Relaxed surfaces of Hf8O15F2 (P-1)

Miller indices refer to the conventional cell with roughly a = 5.1 Å, b = 5.2 Å, c = 21.9 Å, alpha = 92.5°, beta = 92.3°, gamma = 89.5°. A slab's termination, or an adsorbate's site, needn't be the most stable one. Unless it was free, the lattice is the bulk crystal's, which may come from another functional.

A (11-1) slab (12 F, 48 Hf and 90 O atoms), relaxed in r2SCAN:
150
Lattice="7.2503 0 0 -3.5097 21.9743 0 0 0 25.7347" pbc="T T F"
O 2.755 1.26 7.397
F 2.483 10.453 7.541
O 0.752 17.064 7.581
O 3.999 3.701 7.736
Hf 4.639 1.889 7.912
O -0.466 3.024 7.955
O -1.4 9.553 8.023
O 0.311 14.569 7.985
O 4.085 16.482 7.962
Hf -1.066 16.146 8.059
Hf 0.964 1.516 8.233
O 1.912 8.256 8.335
O 3.142 13.854 8.253
Hf 2.148 15.58 8.348
O 6.373 0.49 8.374
Hf 0.518 9.811 8.364
Hf 3.911 9.117 8.529
F 0.32 11.82 8.478
O 4.492 7.262 8.642
O -1.291 18.074 8.628
O -0.092 20.535 8.774
Hf 0.721 18.753 8.933
O 1.795 5.417 9.008
O 2.632 19.666 8.957
Hf 4.041 18.199 9.31
Hf -0.013 4.49 9.385
O 1.556 2.918 9.524
Hf 3.369 4.196 9.548
O -1.833 13.059 9.61
O 2.224 17.223 9.695
O 4.222 2.135 9.762
F 3.795 10.984 9.819
Hf 0.005 13.561 9.818
O 1.314 0.361 9.929
O 5.281 4.819 9.908
O -0.181 6.601 9.889
O -0.901 15.615 9.909
Hf 3.525 13.196 10.043
Hf 1.742 7.221 10.118
O 0.626 9.355 10.209
O 1.885 14.798 10.233
Hf 3.107 21.396 10.206
Hf 5.145 6.869 10.492
O 3.616 8.617 10.512
F 1.599 12.302 10.488
O -2.571 19.812 10.472
Hf -0.678 20.968 10.608
O 0.196 18.989 10.838
O 1.221 21.672 10.922
O 3.276 5.967 10.99
O 6.588 1.445 11.13
O 4.446 17.262 11.112
O 0.272 4.044 11.325
Hf 1.232 2.127 11.51
O 3.092 3.359 11.621
F -1.149 10.912 11.584
O 4.063 14.676 11.561
Hf 4.652 1.728 11.734
Hf 2.517 16.271 11.655
O -0.389 13.936 11.847
O 5.713 8.419 11.91
Hf -1.327 15.895 11.907
Hf 4.146 10.029 11.976
O 2.735 0.777 12.089
O 1.183 7.648 12.119
F 3.951 12.164 12.067
O 0.587 16.528 12.135
Hf 0.413 9.623 12.2
O 2.471 18.296 12.307
O 3.449 20.949 12.322
O 5.584 5.853 12.526
O 2.269 10.11 12.452
Hf -2.865 19.042 12.484
O -1.02 20.211 12.681
Hf 3.674 4.919 12.882
Hf 0.507 18.584 12.852
O 5.202 3.291 13.054
O -1.402 17.65 13.208
Hf -0.204 4.461 13.25
O 1.912 13.393 13.283
O 0.733 2.553 13.413
O 1.711 5.207 13.427
Hf 3.769 13.88 13.535
O 4.957 0.752 13.646
O 3.595 6.975 13.6
O 2.999 15.855 13.616
F 0.231 11.339 13.667
Hf 5.509 7.608 13.828
Hf 0.036 13.474 13.759
O -1.532 15.084 13.825
O 4.571 9.567 13.888
Hf -0.47 21.774 14.001
Hf 1.665 7.232 14.079
O 1.09 20.144 14.114
O 0.119 8.827 14.173
F -1.92 12.591 14.151
Hf 2.949 21.376 14.225
O 3.91 19.459 14.41
O 1.103 0.084 14.604
O -0.264 6.241 14.623
O 0.906 17.536 14.745
O 2.961 1.831 14.813
O 3.986 4.514 14.897
Hf 4.86 2.535 15.127
F 2.583 11.201 15.247
O 0.566 14.886 15.222
Hf -0.964 16.634 15.243
O -0.498 3.691 15.263
Hf 1.075 2.107 15.529
O 2.297 8.705 15.501
O 3.556 14.148 15.525
Hf 2.44 16.282 15.616
Hf 0.656 10.307 15.692
O 6.378 1.168 15.806
O 5.083 7.888 15.826
O 4.363 16.902 15.846
O -1.099 18.684 15.827
Hf 4.177 9.941 15.917
F 0.387 12.519 15.916
O 1.958 6.28 16.039
O -0.04 21.368 15.972
O -1.235 10.444 16.124
Hf 0.813 19.307 16.187
O 2.626 20.585 16.21
Hf 4.195 19.013 16.35
Hf 0.141 5.303 16.425
O 2.387 18.086 16.727
O 1.55 3.837 16.778
Hf 3.461 4.75 16.801
O 4.274 2.968 16.961
O 5.473 5.429 17.107
O -0.31 16.241 17.093
Hf 0.271 14.386 17.206
F 3.862 11.683 17.257
O 1.319 1.038 17.36
Hf 2.034 7.923 17.387
Hf 3.664 13.692 17.37
O 2.269 15.247 17.399
Hf 6.727 0.013 17.501
O 1.04 9.649 17.481
Hf 5.248 7.357 17.675
O 3.87 8.934 17.75
O -1.668 13.95 17.712
O 0.097 7.021 17.773
O -2.602 20.479 17.78
Hf -0.457 21.614 17.823
O 0.183 19.802 17.998
O 3.43 6.439 18.154
F 1.699 13.05 18.194
O 4.937 0.268 18.338
